Relaxed structures: Tl(0001) on Ga2O3(100) (β-gallia structure)

The metal film is strained to fit the substrate, and the learned potential PET-MAD placed it. DFT then relaxed the substrate's upper half and the film's two nearest planes, with the rest of the film rigid.

The strained film alone (28 Tl atoms), relaxed in r2SCAN+rVV10:
28
Lattice="-6.0645 0 0 -3.0323 -11.5884 0 0 0 32.6691" pbc="T T F"
Tl -7.373 -11.23 18.569
Tl -4.349 -9.596 18.603
Tl -7.38 -7.917 18.613
Tl -4.343 -6.279 18.572
Tl -1.314 -4.612 18.579
Tl -4.343 -2.963 18.639
Tl -1.311 -1.306 18.583
Tl -3.218 -11.065 21.481
Tl -6.262 -9.411 21.497
Tl -3.228 -7.752 21.483
Tl -6.253 -6.096 21.475
Tl -3.224 -4.447 21.494
Tl -6.263 -2.787 21.495
Tl -3.225 -1.128 21.476
Tl -7.419 -11.104 24.227
Tl -4.386 -9.449 24.227
Tl -7.419 -7.793 24.227
Tl -4.386 -6.138 24.227
Tl -1.354 -4.483 24.227
Tl -4.387 -2.827 24.227
Tl -1.354 -1.172 24.227
Tl -3.376 -11.104 26.985
Tl -6.408 -9.449 26.985
Tl -3.376 -7.793 26.985
Tl -6.408 -6.138 26.985
Tl -3.376 -4.483 26.985
Tl -6.408 -2.827 26.985
Tl -3.376 -1.172 26.985

The substrate's slab alone (32 Ga and 48 O atoms), relaxed in r2SCAN+rVV10:
80
Lattice="-6.0645 0 0 -3.0323 -11.5884 0 0 0 32.6691" pbc="T T F"
O -6.063 -8.475 5.521
O -3.031 -8.475 5.521
O -6.066 -5.966 5.5
O -3.034 -5.966 5.5
O -6.063 -2.681 5.521
O -3.031 -2.681 5.521
O -6.066 -0.172 5.5
O -3.034 -0.172 5.5
Ga -7.582 -7.218 5.765
Ga -4.549 -7.218 5.765
Ga -4.549 -1.424 5.765
Ga -1.517 -1.424 5.765
Ga -6.063 -10.123 6.404
Ga -3.031 -10.123 6.404
Ga -6.063 -4.329 6.404
Ga -3.031 -4.329 6.404
O -7.58 -10.132 7.475
O -4.548 -10.132 7.475
O -4.548 -4.338 7.475
O -1.515 -4.338 7.475
O -7.58 -7.186 7.658
O -4.548 -7.186 7.658
O -4.548 -1.391 7.658
O -1.515 -1.391 7.658
Ga -6.064 -7.222 8.669
Ga -3.031 -7.222 8.669
Ga -6.064 -1.428 8.669
Ga -3.031 -1.428 8.669
Ga -7.581 -10.033 9.451
Ga -4.548 -10.033 9.451
O -6.064 -8.825 9.529
O -3.032 -8.825 9.529
Ga -4.548 -4.239 9.451
Ga -1.516 -4.239 9.451
O -6.064 -3.031 9.529
O -3.032 -3.031 9.529
O -6.064 -11.43 9.618
O -3.032 -11.43 9.618
O -6.064 -5.636 9.618
O -3.032 -5.636 9.618
O -7.582 -10.258 11.445
O -4.55 -10.258 11.445
O -4.55 -4.464 11.445
O -1.518 -4.464 11.445
O -7.582 -7.041 11.51
O -4.55 -7.041 11.51
O -4.55 -1.247 11.51
O -1.518 -1.247 11.51
Ga -6.066 -5.841 11.637
Ga -3.034 -5.841 11.637
Ga -6.066 -0.046 11.637
Ga -3.034 -0.046 11.637
Ga -7.582 -8.65 12.362
Ga -4.55 -8.65 12.362
Ga -4.55 -2.856 12.362
Ga -1.517 -2.856 12.362
O -6.066 -8.686 13.379
O -3.034 -8.686 13.379
O -6.066 -2.892 13.379
O -3.034 -2.892 13.379
O -6.067 -11.544 13.585
O -3.035 -11.544 13.585
O -6.067 -5.75 13.585
O -3.035 -5.75 13.585
Ga -7.584 -11.556 14.648
Ga -4.551 -11.556 14.648
Ga -4.551 -5.762 14.648
Ga -1.519 -5.762 14.648
Ga -6.067 -8.667 15.269
Ga -3.035 -8.667 15.269
Ga -6.067 -2.872 15.269
Ga -3.035 -2.872 15.269
O -7.583 -9.917 15.533
O -4.551 -9.917 15.533
O -7.583 -7.411 15.514
O -4.551 -7.411 15.514
O -4.551 -4.123 15.533
O -1.519 -4.123 15.533
O -4.551 -1.617 15.514
O -1.519 -1.617 15.514

The strained film alone (28 Tl atoms), relaxed in r2SCAN+rVV10:
28
Lattice="-6.0645 0 0 -3.0323 -11.5884 0 0 0 32.6691" pbc="T T F"
Tl -7.335 -11.204 17.719
Tl -4.302 -9.549 17.719
Tl -7.335 -7.893 17.719
Tl -4.302 -6.238 17.719
Tl -1.27 -4.582 17.719
Tl -4.302 -2.927 17.719
Tl -1.27 -1.271 17.719
Tl -3.208 -11.063 20.597
Tl -6.24 -9.408 20.597
Tl -3.208 -7.752 20.597
Tl -6.24 -6.096 20.597
Tl -3.208 -4.441 20.597
Tl -6.24 -2.786 20.597
Tl -3.208 -1.13 20.597
Tl -7.376 -11.129 23.339
Tl -4.344 -9.473 23.339
Tl -7.376 -7.818 23.339
Tl -4.344 -6.163 23.339
Tl -1.311 -4.507 23.339
Tl -4.344 -2.852 23.339
Tl -1.311 -1.196 23.339
Tl -3.333 -11.129 26.097
Tl -6.365 -9.473 26.097
Tl -3.333 -7.818 26.097
Tl -6.365 -6.163 26.097
Tl -3.333 -4.507 26.097
Tl -6.365 -2.852 26.097
Tl -3.333 -1.196 26.097
